Relaxed crystal structures

GaTaO4 (P2/c), relaxed in r2SCAN+U:
{"group": "P2/c", "cell": {"a": 4.595, "b": 5.574, "c": 4.966, "beta": 89.46}, "sites": [["Ga", "2f", 0.5, 0.6616, 0.25], ["Ta", "2e", 0, 0.1798, 0.25], ["O", "4g", 0.2282, 0.886, 0.4194], ["O", "4g", 0.2711, 0.3861, 0.4206]]}
